Relaxed surfaces of V2SiO5 (P-1)

Miller indices refer to the conventional cell with roughly a = 7.4 Å, b = 8.2 Å, c = 5.8 Å, alpha = 90.0°, beta = 101.1°, gamma = 106.0°. A slab's termination, or an adsorbate's site, needn't be the most stable one. Unless it was free, the lattice is the bulk crystal's, which may come from another functional.

A (010) slab with OH added as an adsorbate (1 H, 41 O, 8 Si and 16 V atoms, net moment 1 μB), relaxed in r2SCAN with the first 48 atoms held:
66
Lattice="5.799 0 0 -1.4672 7.3297 0 0 0 29.3952" pbc="T T F"
O -0.78 4.328 6.039
O 2.267 4.28 6.115
V 0.771 5.283 6.541
O 1.888 7.037 6.65
Si 3.672 3.894 6.834
O 3.677 2.253 7.115
O -0.717 6.877 7.095
V 4.947 0.694 7.229
V 2.19 0.921 7.495
O 0.588 2.085 7.799
O 3.681 4.643 8.309
O 0.607 4.687 8.451
V -0.781 6.046 8.895
Si 0.602 3.155 9.047
O 4.892 0.018 9.096
O 2.229 0.069 9.202
O 1.944 2.875 9.933
O 5.088 2.955 10.013
Si 2.134 7.165 10.068
V 3.491 4.248 10.189
O 2.136 5.643 10.676
O -0.933 5.663 10.806
O 3.6 0.903 11.293
O 0.585 0.79 11.755
V 2.05 2.108 11.811
V 4.975 2.237 11.858
O 3.386 3.549 12.001
Si -0.88 6.535 12.184
O 0.711 3.498 12.407
V 2.004 5 12.546
O 0.461 6.24 13.064
O 3.594 6.175 13.08
O 2.198 1.889 13.831
O 4.865 1.954 13.816
V 0.656 3.129 14.349
O 1.949 4.631 14.488
Si 3.54 1.595 14.711
O -0.727 4.58 14.894
V 3.484 5.893 15.038
O 3.543 0.01 15.141
V 0.61 6.021 15.084
O -0.94 7.226 15.602
O 3.592 2.466 16.089
O 0.523 2.486 16.22
V 4.967 3.881 16.706
Si 0.526 0.964 16.827
O 3.371 5.174 16.883
O 0.715 5.254 16.962
O 1.931 0.735 17.658
Si 2.063 4.989 17.841
O 5.082 0.786 17.85
V 3.482 2.041 18.053
O 2.076 3.455 18.445
O 4.792 3.473 18.578
O 2.095 6.105 19.028
V 0.57 7.29 19.362
O 3.352 1.353 19.831
O -0.784 5.887 19.754
V 5.037 0.048 19.89
Si 4.908 4.262 20.04
O 0.902 1.126 20.205
V 2.022 2.877 20.324
O 0.499 3.791 20.741
O 3.539 3.884 20.836
O 2.996 6.859 21.517
H 3.25 5.976 21.819

A (010) slab (40 O, 8 Si and 16 V atoms), relaxed in r2SCAN with the first 48 atoms held:
64
Lattice="5.799 0 0 -1.4672 7.3297 0 0 0 29.3952" pbc="T T F"
O -0.78 4.328 6.039
O 2.267 4.28 6.115
V 0.771 5.283 6.541
O 1.888 7.037 6.65
Si 3.672 3.894 6.834
O 3.677 2.253 7.115
O -0.717 6.877 7.095
V 4.947 0.694 7.229
V 2.19 0.921 7.495
O 0.588 2.085 7.799
O 3.681 4.643 8.309
O 0.607 4.687 8.451
V -0.781 6.046 8.895
Si 0.602 3.155 9.047
O 4.892 0.018 9.096
O 2.229 0.069 9.202
O 1.944 2.875 9.933
O 5.088 2.955 10.013
Si 2.134 7.165 10.068
V 3.491 4.248 10.189
O 2.136 5.643 10.676
O -0.933 5.663 10.806
O 3.6 0.903 11.293
O 0.585 0.79 11.755
V 2.05 2.108 11.811
V 4.975 2.237 11.858
O 3.386 3.549 12.001
Si -0.88 6.535 12.184
O 0.711 3.498 12.407
V 2.004 5 12.546
O 0.461 6.24 13.064
O 3.594 6.175 13.08
O 2.198 1.889 13.831
O 4.865 1.954 13.816
V 0.656 3.129 14.349
O 1.949 4.631 14.488
Si 3.54 1.595 14.711
O -0.727 4.58 14.894
V 3.484 5.893 15.038
O 3.543 0.01 15.141
V 0.61 6.021 15.084
O -0.94 7.226 15.602
O 3.592 2.466 16.089
O 0.523 2.486 16.22
V 4.967 3.881 16.706
Si 0.526 0.964 16.827
O 3.371 5.174 16.883
O 0.715 5.254 16.962
O 1.898 0.731 17.694
O 5.034 0.782 17.799
Si 2.058 4.974 17.849
V 3.44 2.084 17.999
O 2.052 3.442 18.444
O 4.777 3.486 18.586
O 2.071 6.045 19.095
V 0.47 7.208 19.4
V 4.979 0.107 19.666
O 3.377 1.253 19.799
O -1.017 5.876 19.781
Si 4.785 4.235 20.062
O 0.771 1.092 20.245
V 1.887 2.846 20.355
O 0.39 3.848 20.782
O 3.438 3.803 20.857

A (010) slab (40 O, 8 Si and 16 V atoms), relaxed in HSE06+D4 with the first 48 atoms held:
64
Lattice="5.799 0 0 -1.4672 7.3297 0 0 0 29.3952" pbc="T T F"
O -0.78 4.328 6.039
O 2.267 4.28 6.115
V 0.771 5.283 6.541
O 1.888 7.037 6.65
Si 3.672 3.894 6.834
O 3.677 2.253 7.115
O -0.717 6.877 7.095
V 4.947 0.694 7.229
V 2.19 0.921 7.495
O 0.588 2.085 7.799
O 3.681 4.643 8.309
O 0.607 4.687 8.451
V -0.781 6.046 8.895
Si 0.602 3.155 9.047
O 4.892 0.018 9.096
O 2.229 0.069 9.202
O 1.944 2.875 9.933
O 5.088 2.955 10.013
Si 2.134 7.165 10.068
V 3.491 4.248 10.189
O 2.136 5.643 10.676
O -0.933 5.663 10.806
O 3.6 0.903 11.293
O 0.585 0.79 11.755
V 2.05 2.108 11.811
V 4.975 2.237 11.858
O 3.386 3.549 12.001
Si -0.88 6.535 12.184
O 0.711 3.498 12.407
V 2.004 5 12.546
O 0.461 6.24 13.064
O 3.594 6.175 13.08
O 2.198 1.889 13.831
O 4.865 1.954 13.816
V 0.656 3.129 14.349
O 1.949 4.631 14.488
Si 3.54 1.595 14.711
O -0.727 4.58 14.894
V 3.484 5.893 15.038
O 3.543 0.01 15.141
V 0.61 6.021 15.084
O -0.94 7.226 15.602
O 3.592 2.466 16.089
O 0.523 2.486 16.22
V 4.967 3.881 16.706
Si 0.526 0.964 16.827
O 3.371 5.174 16.883
O 0.715 5.254 16.962
O 1.894 0.719 17.679
O 5.03 0.779 17.797
Si 2.06 4.947 17.839
V 3.431 2.038 17.975
O 2.063 3.41 18.427
O 4.744 3.444 18.555
O 2.07 6.02 19.081
V 0.469 7.174 19.382
V 4.958 0.082 19.646
O -1.033 5.855 19.706
O 3.358 1.21 19.778
Si 4.741 4.219 20.027
O 0.75 1.048 20.224
V 1.829 2.829 20.344
O 0.336 3.84 20.751
O 3.393 3.798 20.809

A (010) slab with OH added as an adsorbate (1 H, 41 O, 8 Si and 16 V atoms, net moment 1 μB), relaxed in HSE06+D4 with the first 48 atoms held:
66
Lattice="5.799 0 0 -1.4672 7.3297 0 0 0 29.3952" pbc="T T F"
O -0.78 4.328 6.039
O 2.267 4.28 6.115
V 0.771 5.283 6.541
O 1.888 7.037 6.65
Si 3.672 3.894 6.834
O 3.677 2.253 7.115
O -0.717 6.877 7.095
V 4.947 0.694 7.229
V 2.19 0.921 7.495
O 0.588 2.085 7.799
O 3.681 4.643 8.309
O 0.607 4.687 8.451
V -0.781 6.046 8.895
Si 0.602 3.155 9.047
O 4.892 0.018 9.096
O 2.229 0.069 9.202
O 1.944 2.875 9.933
O 5.088 2.955 10.013
Si 2.134 7.165 10.068
V 3.491 4.248 10.189
O 2.136 5.643 10.676
O -0.933 5.663 10.806
O 3.6 0.903 11.293
O 0.585 0.79 11.755
V 2.05 2.108 11.811
V 4.975 2.237 11.858
O 3.386 3.549 12.001
Si -0.88 6.535 12.184
O 0.711 3.498 12.407
V 2.004 5 12.546
O 0.461 6.24 13.064
O 3.594 6.175 13.08
O 2.198 1.889 13.831
O 4.865 1.954 13.816
V 0.656 3.129 14.349
O 1.949 4.631 14.488
Si 3.54 1.595 14.711
O -0.727 4.58 14.894
V 3.484 5.893 15.038
O 3.543 0.01 15.141
V 0.61 6.021 15.084
O -0.94 7.226 15.602
O 3.592 2.466 16.089
O 0.523 2.486 16.22
V 4.967 3.881 16.706
Si 0.526 0.964 16.827
O 3.371 5.174 16.883
O 0.715 5.254 16.962
O 1.901 0.725 17.705
O 5.065 0.773 17.839
Si 2.058 4.966 17.833
V 3.499 2.027 17.97
O 2.137 3.451 18.455
O 4.818 3.429 18.553
O 1.998 6.108 19.019
V 0.478 7.29 19.429
O -0.83 5.858 19.629
O 3.291 1.301 19.776
V 3.45 7.287 19.847
Si 4.915 4.234 20
O 0.867 1.016 20.236
V 2.047 2.887 20.379
O 0.48 3.808 20.733
O 3.556 3.904 20.822
O 2.956 6.784 21.493
H 3.204 5.894 21.77
